Relaxed point defects in NaMg4P3 (R-3m)

Each is one defect in a periodic cell, named by the atoms that it adds and removes. Nearby atoms may have rearranged, and its site needn't be the most stable one. Unless it was free, the lattice is the bulk crystal's, which may come from another functional.

One interstitial B atom (BMg32Na8P24, net moment 1 μB), relaxed in r2SCAN with the lattice free:
65
Lattice="-8.4866 -7.3364 0.0058 -8.4866 7.3364 -0.0058 0 -19.555 -11.0929" pbc="T T T"
Na -8.469 -19.613 -11.062
Na -4.204 -19.643 -11.089
Na -8.426 -12.277 -11.067
Na -6.593 -23.022 -11.043
Na -12.691 -19.9 -11.021
Na -10.302 -15.685 -11.049
P -6.332 -18.367 -9.161
Mg -12.691 -17.134 -9.206
P -12.691 -14.649 -9.194
P -10.563 -11.03 -9.166
P -8.477 -22.027 -9.135
P -10.55 -18.386 -9.093
P -8.418 -14.691 -9.14
P -4.204 -14.711 -9.109
P -6.345 -11.049 -9.099
Mg -8.449 -9.809 -8.754
Mg -4.204 -17.164 -8.74
Mg -8.446 -17.146 -8.748
Mg -14.825 -13.47 -8.608
Mg -10.556 -13.47 -8.608
Mg -6.318 -13.475 -8.617
Mg -2.091 -13.475 -8.617
Mg -12.691 -14.876 -6.743
Mg -8.419 -14.741 -6.66
Mg -14.856 -10.977 -6.678
Mg -10.526 -10.977 -6.678
Mg -8.476 -7.405 -6.666
Mg -4.204 -14.721 -6.628
Mg -6.262 -10.962 -6.625
Mg -2.147 -10.962 -6.625
P -10.544 -13.497 -5.753
P -6.351 -6.16 -5.758
P -6.32 -13.479 -5.566
P -12.691 -9.819 -5.564
P -10.575 -6.142 -5.572
P -8.436 -9.798 -5.504
P -8.459 -2.461 -5.51
P -4.204 -9.797 -5.393
Mg -4.204 -5.018 -4.773
Mg -8.478 -12.291 -4.482
Mg -14.804 -8.575 -4.47
Mg -10.578 -8.575 -4.47
Mg -6.321 -8.464 -4.459
Mg -2.088 -8.464 -4.459
Mg -8.417 -4.954 -4.488
Mg -12.691 -4.958 -4.445
B -4.204 -4.989 -2.581
Mg -8.41 -9.767 -2.494
Mg -12.691 -2.451 -2.514
Mg -4.204 -2.538 -2.468
Mg -8.485 -2.43 -2.5
Mg -10.572 -6.152 -2.355
Mg -6.323 1.185 -2.361
Mg -6.282 -6.023 -2.242
Mg -10.613 1.313 -2.247
P -10.58 -8.621 -1.986
P -6.305 -8.506 -1.971
P -12.691 -4.901 -1.954
P -8.46 -4.879 -1.986
P -6.315 -1.285 -1.992
P -10.59 -1.17 -1.977
P -8.435 2.457 -1.992
P -4.204 -4.854 -0.826
Na -10.583 -3.656 -0.004
Na -6.312 3.68 -0.01
